Relaxed point defects in RbNaO2 (P63/mmc)

Each is one defect in a periodic cell, named by the atoms that it adds and removes. Nearby atoms may have rearranged, and its site needn't be the most stable one. Unless it was free, the lattice is the bulk crystal's, which may come from another functional.

One interstitial H atom (HNa14O28Rb14, charge +1), loosely relaxed in r2SCAN:
57
Lattice="1.9245 10.0001 0 -7.6981 6.6667 0 -1.9245 3.3334 10.4332" pbc="T T T"
Rb -1.885 10.026 0.012
O -5.776 5.567 1.829
O -1.912 5.589 1.811
O -3.869 8.901 1.839
O -5.688 12.188 1.823
O -0.58 2.507 1.9
O 0.025 8.766 1.865
O -1.28 12.411 1.89
H -1.609 2.629 2.034
Na -3.825 4.497 2.593
Na 0.025 4.648 2.592
Na -1.954 7.745 2.604
Na -3.85 11.047 2.642
Na -5.715 14.379 2.601
Na -5.651 7.699 2.668
Na -0.068 10.769 2.797
O -1.92 5.532 3.348
O -7.759 8.787 3.257
O -1.855 12.145 3.278
O 0.021 8.659 3.399
O -3.832 8.876 3.377
O -5.719 12.187 3.36
O -3.841 15.521 3.365
Rb -1.928 3.345 5.216
Rb -3.808 6.654 5.22
Rb -5.804 10.006 5.224
Rb -3.806 13.322 5.208
Rb -1.933 9.988 5.257
Rb -7.664 13.297 5.259
Rb -5.757 16.608 5.26
O -5.769 7.776 6.982
O -1.912 7.789 7.021
O -3.845 11.142 7.039
O -3.833 4.463 7.059
O -7.685 11.114 7.084
O 0.008 11.118 7.063
O -5.761 14.438 7.094
Na -1.897 5.566 7.799
Na -7.706 8.911 7.809
Na -3.848 8.929 7.756
Na -5.765 12.23 7.839
Na -1.906 12.238 7.815
Na -3.852 15.549 7.794
Na -7.673 15.569 7.828
O -5.804 7.81 8.505
O -1.89 7.811 8.546
O -7.71 11.128 8.615
O -3.827 11.126 8.571
O 0.021 11.13 8.597
O -5.762 14.446 8.628
O -1.916 14.458 8.589
Rb -3.892 6.826 10.149
Rb -5.755 10.028 10.392
Rb -1.895 10.012 10.389
Rb -7.732 13.332 10.41
Rb -0.024 13.348 10.43
Rb -5.703 16.676 10.426

One interstitial H atom (HNa14O28Rb14, charge -1), relaxed in r2SCAN:
57
Lattice="1.9245 10.0001 0 -7.6981 6.6667 0 -1.9245 3.3334 10.4332" pbc="T T T"
Rb -0.014 6.618 0.045
Rb -3.904 6.692 0.047
Rb -3.867 13.342 0.024
Rb -1.906 10.024 0.052
O -0.018 2.222 1.375
O -5.772 5.548 1.87
O -1.943 5.57 1.862
O -3.857 8.894 1.862
O -0.02 8.882 1.864
O -5.779 12.248 1.865
O -1.958 12.226 1.863
H -7.712 8.895 2.461
Na -0.014 4.336 2.65
Na -3.842 4.436 2.632
Na -1.941 7.784 2.623
Na -3.876 11.103 2.63
Na 0.082 11.176 2.647
Na -5.788 14.473 2.633
Na -5.891 7.834 2.652
O -1.946 5.579 3.393
O -3.839 8.892 3.393
O -0.028 8.874 3.395
O -1.963 12.217 3.393
O -5.77 12.257 3.394
O -3.841 15.532 3.4
O -7.71 8.899 3.841
Rb -0.018 6.63 5.215
Rb -3.895 6.687 5.215
Rb -1.917 10.027 5.215
Rb -3.862 13.329 5.238
Rb -5.791 16.633 5.247
Rb -1.969 3.363 5.252
Rb -5.744 10.035 5.258
O -1.953 7.781 7.032
O -5.774 7.784 7.08
O -3.833 11.135 7.137
O -0.047 11.087 7.083
O -7.714 11.161 7.088
O -5.775 14.415 7.085
O -1.967 14.465 7.083
Na -7.734 8.905 7.757
Na -3.868 8.904 7.845
Na -7.71 15.538 7.816
Na -3.869 15.582 7.843
Na -1.947 5.559 7.902
Na -5.77 12.219 7.869
Na -1.923 12.23 7.859
O -5.834 7.817 8.608
O -1.948 7.804 8.565
O -7.696 11.103 8.618
O -0.017 11.065 8.612
O -1.978 14.446 8.613
O -5.758 14.454 8.613
O -3.848 11.119 8.67
Rb -3.919 6.713 10.418
Rb -0.012 13.271 10.419
Rb -7.671 13.374 10.42
